Relaxed structures from a DFT study of these cases:
- a Ga vacancy near the interface of amorphous Al2O3 on amorphous InGa3Zn2O8
- a Ga vacancy with added 2 H near the interface of amorphous Al2O3 on amorphous InGa3Zn2O8

They can include metastable forms and reference structures, such as a clean host or a free molecule. Learned potentials proposed many of the starting structures, and made any amorphous part.

A periodic cell (Al52Ga29H2In10O158Zn20, charge +3), relaxed in r2SCAN:
271
Lattice="11 0 0 0 11 0 0 0 25.3497" pbc="T T T"
Ga 8.391 3.816 0.19
O 7.862 9.345 0.221
O 0.27 9.897 0.246
In 2.532 3.875 0.366
Zn 7.474 0.296 0.663
Zn 3.627 0.671 0.661
O 5.92 7.091 0.849
Ga 5.556 5.068 0.938
Ga 9.583 9.063 0.919
O 8.892 5.405 1.126
O 3.716 5.459 1.076
In 10.883 6.145 1.146
Ga 3.194 7.25 1.07
O 5.787 3.106 1.2
O 1.393 7.712 1.215
O 9.058 2.742 1.555
Zn 0.003 2.881 1.633
O 0.388 0.979 1.714
O 2.995 2.296 1.659
O 3.293 10.1 1.73
Zn 1.435 9.79 1.848
O 8.974 10.511 2.119
O 6.263 0.338 2.191
O 0.729 4.527 2.315
O 9.845 7.741 2.348
Ga 6.003 2.075 2.68
Ga 5.699 7.235 2.733
O 3.948 7.752 2.742
O 5.99 5.384 2.8
Zn 8.327 6.308 2.797
Ga 10.269 0.397 3.074
Zn 8.767 3.471 3.266
O 7.263 7.874 3.344
Ga 2.814 2.05 3.443
Ga 3.872 9.858 3.436
In 7.301 9.941 3.405
O 0.353 9.847 3.537
O 4.622 2.568 3.936
Ga 10.766 8.073 3.935
O 7.249 2.418 4.002
O 1.101 6.81 4.002
O 2.932 0.39 4.147
Zn 4.821 4.625 4.07
Ga 1.213 4.875 4.055
O 9.897 1.774 4.26
O 8.768 5.082 4.25
O 5.449 9.789 4.367
O 1.667 2.95 4.528
Zn 2.978 7.107 4.569
O 3.057 5.157 4.666
O 3.013 8.962 4.975
Zn 1.599 10.313 4.976
O 8.541 10.582 4.976
Ga 8.167 1.39 5.282
O 4.81 7.158 5.459
Ga 5.34 2.347 5.68
Zn 10.754 2.756 5.734
O 10.108 8.081 5.655
O 5.827 4.182 5.833
O 0.378 4.679 5.763
Ga 4.866 8.959 5.951
In 7.86 4.731 6.084
O 6.498 1.04 6.208
O 8.729 2.729 6.532
In 2.3 3.921 6.52
Zn 10.646 6.297 6.586
In 8.732 9.312 6.639
O 0.879 10.492 6.681
O 3.826 2.296 6.827
Zn 4.778 5.807 6.751
O 6.699 8.957 7.062
Zn 2.233 0.764 7.214
O 4.414 10.274 7.189
O 0.987 2.367 7.297
O 8.985 5.777 7.41
O 1.187 7.164 7.395
Ga 0.688 8.886 7.534
Ga 6.251 10.752 7.715
O 3.334 5.132 7.774
O 8.378 0.014 8.064
O 6.106 5.88 8.09
O 9.973 8.944 8.394
In 8.023 2.167 8.521
Ga 4.374 1.992 8.602
O 4.093 7.945 8.625
Zn 2.609 6.669 8.696
O 6.057 1.346 8.783
O 3.164 0.647 8.963
Ga 0.362 2.583 9.047
In 6.154 7.8 9.003
O 1.752 9.374 9.018
Ga 3.839 9.73 9.052
Zn 8.925 5.048 9.221
O 9.689 3.163 9.426
O 7.296 3.913 9.454
Ga 5.691 4.724 9.484
O 5.753 9.895 9.546
O 0.069 0.809 9.636
H 1.69 8.577 9.606
Ga 9.506 10.787 9.65
O 1.505 3.864 9.708
O 4.421 3.376 9.797
Ga 9.617 7.864 9.897
O 7.851 7.432 10.099
O 10.181 6.174 10.227
Zn 1.721 0.074 10.26
O 8.259 0.98 10.52
O 1.851 7.144 10.541
O 5.34 6.226 10.611
Zn 6.386 0.362 10.677
Ga 2.876 3.326 10.851
O 9.941 9.43 10.942
O 3.103 9.812 11.077
In 0.842 5.364 11.243
O 2.324 1.652 11.414
In 9.194 2.571 11.616
Zn 7.907 6.387 11.801
Ga 2.314 8.319 11.882
O 2.931 4.663 12.038
O 5.797 6.232 11.974
O 5.286 1.108 12.055
O 10.998 3.5 12.082
O 8.341 4.546 12.121
Zn 3.626 0.245 12.377
H 4.475 7.375 12.472
O 10.254 0.972 12.805
Ga 1.014 1.53 12.767
Ga 10.016 9.207 12.797
O 8.568 7.915 12.944
Zn 4.521 4.881 13.024
O 3.704 7.702 12.981
O 0.766 8.396 13.032
O 0.462 5.713 13.31
O 1.975 0.001 13.386
Ga 6.143 1.974 13.397
O 8.015 2.16 13.553
O 6.042 3.806 13.551
Al 7.895 4.107 13.781
O 6.705 10.251 13.848
Al 0.16 4.072 13.866
O 1.318 2.736 14.046
Ga 7.306 8.588 14.086
Al 0.715 7.099 14.299
O 9.698 10.005 14.437
Ga 9.448 0.969 14.585
O 9.536 3.992 14.603
O 7.571 5.671 14.7
Al 3.848 7.568 14.836
O 4.299 5.747 14.87
O 5.855 7.668 14.983
O 5.533 1.495 15.112
O 3.422 9.355 15.079
Al 2.057 10.509 15.054
O 2.187 6.832 15.166
Al 6.493 0.024 15.391
O 10.373 7.339 15.414
Al 5.951 5.794 15.528
O 3.255 3.464 15.584
Al 2.625 5.133 15.739
Al 8.82 6.494 15.722
Al 1.606 2.552 15.797
O 0.834 4.326 15.84
O 8.126 0.428 15.943
O 10.56 1.889 15.907
O 8.2 8.279 15.895
O 2.376 0.95 16.007
Al 10.033 9.061 15.98
O 0.76 9.7 15.991
Al 4.778 2.809 16.125
Al 9.893 3.568 16.368
O 5.893 4.181 16.415
O 5.792 9.861 16.498
Al 6.536 8.217 16.744
Al 4.124 9.45 16.696
O 9.065 5.205 16.921
O 4.197 7.709 16.948
O 8.179 2.91 16.982
O 6.782 6.41 17.115
Al 7.386 4.443 17.347
Al 8.098 1.261 17.503
O 2.683 5.37 17.508
O 4.433 1.995 17.631
O 1.66 2.581 17.744
Al 1.272 9.675 17.713
O 3.017 10.235 17.687
Al 2.815 1.074 17.882
O 10.249 9.144 17.998
Al 2.989 7.015 18.079
O 10.448 3.503 18.177
O 1.514 8 18.17
O 6.65 0.646 18.308
Al 1.336 4.366 18.258
O 6.968 8.563 18.425
O 9.478 0.851 18.514
Al 0.05 1.828 18.505
O 1.004 0.222 18.556
O 0.259 5.754 18.586
Al 9.588 5.071 18.915
Al 7.37 6.854 18.908
Al 10.878 7.464 18.882
O 9.126 6.899 19.031
O 7.605 4.841 19.061
Al 5.25 1.607 19.173
Al 6.502 10.103 19.339
Al 9.57 10.26 19.311
O 3.517 0.988 19.646
O 3.585 6.831 19.716
O 4.871 9.368 19.674
O 2.034 4.251 19.998
O 6.069 2.953 20.106
O 6.086 6.489 20.089
O 0.6 1.901 20.225
O 8.072 10.066 20.207
Al 1.118 0.152 20.441
Al 6.259 4.737 20.504
O 5.824 0.493 20.596
O 9.868 4.709 20.646
O 0.304 7.514 20.624
Al 5.008 7.845 20.646
O 2.266 9.753 20.586
Al 3.932 10.54 20.65
Al 3.066 5.511 20.746
O 10.582 10.283 20.724
Al 1.457 3.039 21.188
Al 6.664 1.85 21.449
O 4.484 4.654 21.398
Al 0.144 5.802 21.492
Al 1.86 8.174 21.515
O 6.339 8.599 21.666
O 1.893 6.268 21.83
O 8.349 2.327 21.942
O 3.704 8.117 21.92
Al 7.728 9.576 21.878
O 7.285 4.874 22.015
Al 8.957 4.174 22.105
O 1.129 0.388 22.246
O 2.81 2.441 22.223
O 0.562 4.002 22.335
O 4.039 10.911 22.473
Al 4.239 3.401 22.642
Al 10.745 10.174 22.554
O 9.927 6.032 22.748
O 9.219 9.054 22.684
O 5.726 2.46 22.823
O 7.215 0.065 22.861
Al 2.6 0.815 23.021
O 0.922 8.813 23.015
Al 8.541 1.33 23.43
Al 6.678 5.719 23.456
Al 9.351 7.467 23.495
Al 4.266 7.865 23.545
Al 5.487 10.741 23.52
O 5.118 6.377 23.605
O 10.059 0.476 23.833
O 9.355 3.756 23.895
Al 0.119 3.979 24.006
O 7.694 7.079 23.979
O 5.446 9.09 24.194
O 4.131 3.462 24.41
O 2.182 0.544 24.681
Al 5.79 2.559 24.735
O 2.922 7.973 24.69
O 7.613 1.903 24.842
O 6.71 4.493 24.804
Al 1.098 8.392 24.766
O 5.222 0.82 24.893
O 0.604 2.608 25.033
O 0.992 5.171 24.96
O 10.318 7.701 24.971
Al 6.707 8.139 25.017
Al 0.458 0.757 25.171

A periodic cell (Al52Ga29H2In10O158Zn20, charge +3), relaxed in r2SCAN:
271
Lattice="11 0 0 0 11 0 0 0 25.3497" pbc="T T T"
Ga 8.383 3.843 0.167
O 7.868 9.386 0.235
O 0.31 9.889 0.267
In 2.553 3.898 0.437
Zn 7.572 0.372 0.723
Zn 3.633 0.631 0.713
O 5.629 7.153 0.675
Ga 9.604 9.085 0.896
Ga 5.566 5.221 1.054
O 8.94 5.414 1.084
Ga 3.445 7.323 1.075
O 5.827 3.219 1.245
O 3.706 5.455 1.19
In 10.97 6.176 1.188
O 1.523 7.699 1.206
O 9.064 2.738 1.504
Zn 0.008 2.857 1.617
O 0.421 0.975 1.733
O 3.037 2.274 1.689
O 3.342 10.03 1.751
Zn 1.478 9.665 1.889
O 9.002 10.539 2.112
O 6.299 0.404 2.223
O 0.767 4.48 2.285
O 9.851 7.769 2.278
Ga 6.021 2.142 2.689
Zn 8.262 6.338 2.671
O 5.991 5.538 2.912
O 3.952 7.747 2.881
Ga 10.328 0.356 3.092
Zn 8.822 3.494 3.198
O 7.283 7.911 3.182
In 7.291 9.956 3.386
Ga 2.831 1.999 3.471
Ga 3.869 9.774 3.495
Ga 5.627 7.309 3.606
O 0.388 9.81 3.568
O 4.636 2.596 3.94
O 0.931 6.751 3.938
Ga 10.665 8.073 3.921
O 7.28 2.52 4.003
Zn 4.734 4.635 4.018
Ga 1.183 4.839 4.04
O 2.947 0.321 4.136
O 8.868 5.136 4.119
O 9.921 1.784 4.219
O 5.467 9.545 4.38
O 1.663 2.906 4.532
Zn 2.775 7.12 4.476
O 3.01 5.177 4.664
O 8.546 10.611 4.934
O 3.01 8.894 5.146
Zn 1.641 10.322 5.084
Ga 8.223 1.429 5.226
O 5.141 7.101 5.432
O 9.918 7.978 5.583
Ga 5.438 2.46 5.654
Zn 10.797 2.731 5.703
O 5.923 4.289 5.798
O 0.361 4.66 5.755
In 7.963 4.733 5.918
Ga 4.732 8.841 6.123
O 6.571 1.121 6.163
O 8.781 2.762 6.498
In 2.329 3.92 6.475
Zn 10.596 6.294 6.5
O 0.474 10.405 6.548
In 8.792 9.387 6.618
O 3.972 2.552 6.778
Zn 4.876 5.751 6.798
O 4.494 10.462 7.061
O 6.78 9.025 7.163
O 0.956 2.406 7.33
O 8.927 5.779 7.371
O 1.052 7.14 7.455
Zn 1.604 0.564 7.634
Ga 0.681 8.876 7.6
Ga 6.281 10.826 7.604
O 3.267 5.251 7.697
O 8.422 0.102 8.042
O 4.114 8.073 8.078
O 5.941 5.94 8.388
O 9.956 8.989 8.424
Ga 4.364 2.045 8.481
In 8.015 2.209 8.467
Zn 2.603 6.808 8.627
O 6.049 1.372 8.741
O 1.896 9.651 8.719
Ga 3.779 9.859 8.753
O 3.103 0.826 8.94
In 6.082 7.916 9.038
Ga 0.331 2.645 9.065
Zn 8.829 5.075 9.143
O 9.673 3.221 9.444
O 0.091 0.812 9.533
O 7.285 3.884 9.5
O 5.553 9.934 9.556
Ga 9.481 10.843 9.639
Ga 5.698 4.705 9.68
O 4.391 3.374 9.81
O 1.51 3.865 9.783
Ga 9.539 7.952 9.884
O 7.788 7.529 10.149
O 9.993 6.228 10.336
Zn 1.688 10.941 10.275
O 8.217 1.004 10.514
O 1.945 6.883 10.541
Zn 6.29 0.415 10.605
Ga 2.866 3.14 10.801
O 9.936 9.493 10.948
O 5.155 7.078 11.012
O 2.972 9.733 11.119
In 0.678 5.317 11.174
O 5.459 5.729 11.324
O 2.234 1.543 11.418
In 9.123 2.593 11.611
Zn 8.243 6.386 11.728
Ga 2.224 8.207 11.786
O 5.222 1.088 12.07
O 10.934 3.502 12.093
O 8.285 4.553 12.138
O 2.993 4.17 12.347
H 4.358 7.512 12.286
Zn 3.589 0.124 12.37
O 10.216 0.965 12.799
Ga 0.976 1.451 12.802
Ga 10.016 9.242 12.798
O 3.612 7.607 12.952
O 8.591 7.923 12.954
O 0.708 8.344 12.976
H 2.535 3.643 13.063
Zn 4.62 4.95 13.054
O 0.546 5.676 13.274
Ga 6.119 1.951 13.393
O 1.937 10.975 13.442
O 7.998 2.159 13.564
O 6.046 3.79 13.559
Al 7.868 4.118 13.796
Al 0.134 4.068 13.871
O 6.721 10.261 13.868
O 1.4 2.773 13.969
Ga 7.312 8.591 14.085
Al 0.717 7.082 14.269
O 9.712 10.011 14.453
Ga 9.417 0.967 14.58
O 9.515 4.033 14.605
O 7.548 5.682 14.716
Al 3.837 7.579 14.784
O 4.31 5.76 14.857
O 5.854 7.685 14.98
O 5.53 1.501 15.125
O 3.443 9.356 15.079
Al 2.069 10.502 15.099
O 2.183 6.839 15.162
Al 6.492 0.032 15.41
O 10.378 7.324 15.39
O 3.255 3.485 15.573
Al 5.945 5.828 15.57
Al 2.607 5.149 15.749
Al 8.824 6.488 15.715
O 10.582 1.926 15.828
Al 1.6 2.564 15.778
O 0.83 4.329 15.772
O 8.214 8.278 15.9
O 8.127 0.437 15.957
O 2.373 0.972 16.011
Al 10.049 9.049 15.982
O 0.769 9.687 16.016
Al 4.778 2.824 16.132
Al 9.885 3.577 16.366
O 5.887 4.201 16.434
O 5.798 9.863 16.515
Al 4.133 9.429 16.707
Al 6.563 8.236 16.761
O 9.064 5.212 16.925
O 8.182 2.914 16.976
O 4.202 7.696 16.965
O 6.784 6.43 17.134
Al 7.389 4.448 17.36
Al 8.099 1.269 17.518
O 2.669 5.37 17.512
O 4.432 2.016 17.639
O 1.657 2.602 17.74
Al 1.272 9.678 17.743
O 3.015 10.243 17.667
Al 2.817 1.086 17.887
O 10.263 9.149 18.02
Al 2.992 7.014 18.092
O 10.448 3.507 18.17
O 1.524 8.003 18.195
O 6.652 0.659 18.317
Al 1.347 4.37 18.304
O 6.988 8.579 18.444
O 9.493 0.86 18.51
Al 0.06 1.842 18.531
O 1.016 0.24 18.568
O 0.264 5.757 18.588
Al 9.593 5.077 18.927
Al 7.38 6.864 18.924
Al 10.884 7.466 18.903
O 9.134 6.904 19.04
O 7.618 4.842 19.07
Al 5.252 1.622 19.187
Al 9.58 10.272 19.329
Al 6.509 10.118 19.36
O 3.52 0.995 19.647
O 3.598 6.825 19.723
O 4.872 9.378 19.67
O 2.046 4.26 20.021
O 6.077 2.958 20.124
O 6.09 6.488 20.089
O 0.61 1.922 20.241
O 8.081 10.097 20.224
Al 1.125 0.171 20.465
Al 6.265 4.739 20.527
O 5.82 0.499 20.601
O 0.302 7.524 20.643
Al 5.013 7.847 20.634
O 2.27 9.773 20.589
O 9.89 4.715 20.652
O 10.59 10.303 20.744
Al 3.942 10.554 20.665
Al 3.074 5.523 20.771
Al 1.462 3.055 21.219
O 4.487 4.654 21.408
Al 6.673 1.846 21.479
Al 0.144 5.819 21.525
Al 1.858 8.2 21.528
O 6.368 8.609 21.626
O 1.903 6.298 21.841
O 8.358 2.357 21.94
O 3.714 8.16 21.899
Al 7.738 9.612 21.903
O 7.296 4.899 22.03
Al 8.969 4.204 22.116
O 2.813 2.455 22.243
O 1.135 0.411 22.265
O 0.577 4.037 22.354
O 4.051 10.942 22.484
Al 10.753 10.191 22.585
Al 4.24 3.414 22.67
O 9.884 6.043 22.746
O 9.223 9.07 22.707
O 7.221 0.126 22.846
O 5.725 2.472 22.843
Al 2.608 0.829 23.048
O 0.946 8.834 23.027
Al 8.572 1.395 23.449
O 5.122 6.42 23.436
Al 6.697 5.757 23.471
Al 9.351 7.482 23.531
Al 4.303 7.939 23.524
Al 5.5 10.84 23.547
O 10.063 0.485 23.859
O 9.378 3.729 23.888
Al 0.146 3.958 24.032
O 7.685 7.122 24.037
O 5.495 9.159 24.136
O 4.127 3.505 24.429
O 2.212 0.519 24.701
O 2.989 8.012 24.678
O 7.602 1.947 24.846
Al 5.775 2.633 24.783
O 6.702 4.561 24.824
Al 1.166 8.386 24.782
O 5.211 0.886 24.933
O 0.637 2.583 25.033
O 1.004 5.162 24.973
O 10.37 7.702 24.966
Al 6.682 8.202 25.063
Al 0.497 0.737 25.21

A periodic cell (Al52Ga29H2In10O158Zn20, charge +1), relaxed in r2SCAN:
271
Lattice="11 0 0 0 11 0 0 0 25.3497" pbc="T T T"
Ga 8.387 3.855 0.173
O 7.859 9.375 0.238
O 0.318 9.884 0.268
In 2.565 3.899 0.436
Zn 7.546 0.358 0.706
Zn 3.642 0.625 0.708
O 5.642 7.176 0.737
Ga 9.604 9.083 0.885
Ga 5.58 5.241 1.053
O 8.952 5.417 1.09
Ga 3.487 7.333 1.061
O 5.83 3.213 1.244
O 3.718 5.456 1.182
In 10.975 6.177 1.19
O 1.538 7.691 1.198
O 9.064 2.73 1.5
Zn 0.007 2.858 1.61
O 0.422 0.976 1.73
O 3.041 2.27 1.688
O 3.347 10.025 1.752
Zn 1.484 9.639 1.887
O 9.001 10.532 2.111
O 6.299 0.401 2.227
O 0.773 4.476 2.288
O 9.853 7.774 2.274
Ga 6.024 2.143 2.69
Zn 8.26 6.339 2.666
O 5.993 5.525 2.925
O 3.949 7.744 2.89
Ga 10.331 0.352 3.084
Zn 8.827 3.493 3.189
O 7.303 7.897 3.256
In 7.291 9.947 3.384
Ga 2.832 1.999 3.471
Ga 3.868 9.765 3.501
Ga 5.628 7.3 3.609
O 0.391 9.805 3.565
O 4.638 2.592 3.945
O 0.92 6.751 3.939
Ga 10.653 8.074 3.924
O 7.287 2.516 4
Zn 4.736 4.638 4.042
Ga 1.179 4.838 4.043
O 2.945 0.319 4.13
O 8.874 5.128 4.116
O 9.924 1.771 4.222
O 5.467 9.552 4.384
O 1.662 2.902 4.535
Zn 2.77 7.12 4.482
O 3.002 5.175 4.664
O 8.534 10.605 4.942
Zn 1.643 10.318 5.083
Ga 8.221 1.424 5.227
O 3.011 8.895 5.151
O 5.137 7.092 5.437
O 9.907 7.989 5.586
Ga 5.426 2.453 5.665
Zn 10.804 2.727 5.699
O 5.921 4.277 5.812
O 0.359 4.657 5.755
In 7.961 4.726 5.906
Ga 4.741 8.831 6.134
O 6.567 1.121 6.167
O 8.782 2.754 6.497
In 2.328 3.942 6.487
Zn 10.594 6.298 6.505
O 0.471 10.427 6.542
In 8.755 9.371 6.626
O 3.958 2.542 6.782
Zn 4.887 5.755 6.837
O 4.476 10.471 7.049
O 6.747 9.03 7.168
O 0.954 2.41 7.332
O 8.921 5.772 7.357
O 1.049 7.164 7.437
Zn 1.626 0.577 7.617
Ga 0.666 8.893 7.591
Ga 6.258 10.83 7.614
O 3.277 5.225 7.726
O 8.405 0.101 8.051
O 4.096 8.086 8.08
O 5.97 5.951 8.418
O 9.944 9.001 8.429
Ga 4.359 2.086 8.501
In 8.01 2.211 8.468
Zn 2.592 6.792 8.621
O 6.039 1.39 8.74
O 1.882 9.685 8.702
Ga 3.763 9.873 8.737
O 3.103 0.851 8.946
Ga 0.331 2.642 9.068
Zn 8.801 5.072 9.129
In 6.026 7.915 9.107
O 9.672 3.22 9.436
O 7.279 3.869 9.522
O 5.534 9.964 9.546
O 0.076 0.817 9.552
Ga 9.472 10.836 9.644
Ga 5.712 4.74 9.73
O 4.399 3.395 9.845
O 1.503 3.865 9.791
Ga 9.536 7.947 9.89
O 7.778 7.593 10.161
O 9.973 6.215 10.286
Zn 1.679 10.953 10.274
O 8.214 1.003 10.522
O 1.888 6.895 10.53
Zn 6.284 0.434 10.603
Ga 2.86 3.159 10.816
O 5.086 7.11 10.992
O 9.941 9.488 10.955
O 2.948 9.736 11.117
In 0.633 5.324 11.167
O 2.241 1.551 11.426
O 5.639 5.782 11.372
In 9.123 2.61 11.606
Zn 8.056 6.375 11.691
Ga 2.216 8.196 11.783
O 5.222 1.088 12.08
O 10.948 3.498 12.091
O 8.31 4.559 12.146
H 4.351 7.455 12.164
Zn 3.587 0.121 12.362
O 3.026 4.191 12.355
O 10.22 0.982 12.805
Ga 0.982 1.453 12.808
Ga 9.993 9.203 12.8
O 3.625 7.596 12.909
O 8.554 7.907 12.949
Zn 4.678 4.99 13.001
O 0.698 8.338 12.984
H 2.577 3.673 13.078
O 0.541 5.676 13.275
Ga 6.122 1.954 13.402
O 1.946 10.977 13.45
O 7.999 2.151 13.568
O 6.057 3.79 13.57
Al 7.881 4.121 13.793
Al 0.141 4.066 13.872
O 6.713 10.266 13.875
O 1.41 2.774 13.973
Ga 7.301 8.594 14.092
Al 0.712 7.077 14.276
O 9.699 10.005 14.445
Ga 9.417 0.968 14.576
O 9.522 4.014 14.606
O 7.55 5.68 14.717
Al 3.843 7.575 14.723
O 4.314 5.758 14.838
O 5.846 7.681 14.975
O 5.534 1.502 15.135
O 3.444 9.337 15.082
Al 2.079 10.501 15.109
O 2.192 6.843 15.152
Al 6.492 0.031 15.421
O 10.367 7.326 15.393
O 3.264 3.487 15.579
Al 5.943 5.824 15.565
Al 2.621 5.156 15.744
Al 8.805 6.499 15.736
O 10.585 1.922 15.832
Al 1.609 2.574 15.78
O 0.843 4.337 15.762
O 8.201 8.286 15.906
O 8.13 0.432 15.961
O 2.378 0.981 16.007
Al 10.043 9.054 15.983
O 0.763 9.694 16.009
Al 4.78 2.823 16.142
Al 9.877 3.567 16.368
O 5.883 4.204 16.442
O 5.791 9.858 16.512
Al 4.131 9.41 16.718
Al 6.54 8.228 16.779
O 9.061 5.199 16.915
O 8.17 2.905 16.977
O 4.244 7.689 17.007
O 6.801 6.425 17.123
Al 7.39 4.446 17.364
Al 8.093 1.261 17.527
O 2.686 5.374 17.509
O 4.436 2.011 17.646
O 3 10.245 17.64
O 1.663 2.611 17.739
Al 1.262 9.677 17.741
Al 2.817 1.082 17.889
O 10.272 9.158 18.015
Al 3.007 7.014 18.109
O 10.443 3.501 18.164
O 1.533 8.002 18.177
O 6.65 0.639 18.321
Al 1.357 4.383 18.306
O 9.5 0.865 18.503
Al 0.064 1.847 18.526
O 0.263 5.757 18.542
O 6.989 8.569 18.453
O 1.018 0.248 18.56
Al 9.605 5.084 18.919
Al 7.388 6.86 18.936
Al 10.9 7.456 18.915
O 9.14 6.904 19.024
O 7.626 4.841 19.07
Al 5.259 1.601 19.195
Al 9.59 10.28 19.327
Al 6.503 10.091 19.4
O 3.522 0.98 19.646
O 4.846 9.38 19.629
O 3.583 6.825 19.744
O 2.037 4.275 20.027
O 6.098 2.944 20.116
O 6.081 6.475 20.078
O 0.618 1.928 20.235
O 8.101 10.12 20.216
Al 1.126 0.177 20.465
Al 6.258 4.732 20.531
O 5.829 0.492 20.609
O 9.91 4.73 20.642
O 0.324 7.522 20.636
Al 5.03 7.866 20.633
O 2.248 9.772 20.573
O 10.589 10.324 20.745
Al 3.924 10.519 20.661
Al 3.073 5.528 20.805
Al 1.457 3.064 21.218
O 4.49 4.622 21.381
Al 6.687 1.842 21.479
Al 0.168 5.851 21.518
Al 1.862 8.177 21.515
O 6.385 8.633 21.57
O 8.372 2.358 21.944
O 1.923 6.275 21.905
O 3.717 8.205 21.881
Al 7.743 9.604 21.885
O 7.306 4.897 22.027
Al 8.995 4.232 22.117
O 2.811 2.463 22.242
O 1.138 0.417 22.266
O 0.552 4.015 22.358
O 4.05 10.952 22.476
Al 10.76 10.183 22.577
Al 4.247 3.414 22.664
O 9.889 6.042 22.739
O 9.227 9.066 22.704
O 7.229 0.12 22.846
O 5.735 2.476 22.84
Al 2.612 0.835 23.044
O 0.953 8.835 23.024
Al 8.575 1.388 23.448
O 5.113 6.397 23.411
Al 6.678 5.758 23.461
Al 9.345 7.476 23.528
Al 4.307 7.907 23.493
Al 5.5 10.815 23.534
O 10.067 0.479 23.863
O 9.378 3.74 23.899
Al 0.146 3.953 24.037
O 7.682 7.114 24.04
O 5.483 9.145 24.137
O 4.128 3.484 24.426
O 2.218 0.521 24.699
O 3 8.006 24.668
O 7.605 1.941 24.843
Al 5.783 2.627 24.779
O 6.705 4.562 24.829
Al 1.178 8.377 24.772
O 5.224 0.872 24.925
O 0.639 2.577 25.034
O 1.007 5.153 24.98
O 10.373 7.701 24.96
Al 6.664 8.188 25.063
Al 0.502 0.731 25.208
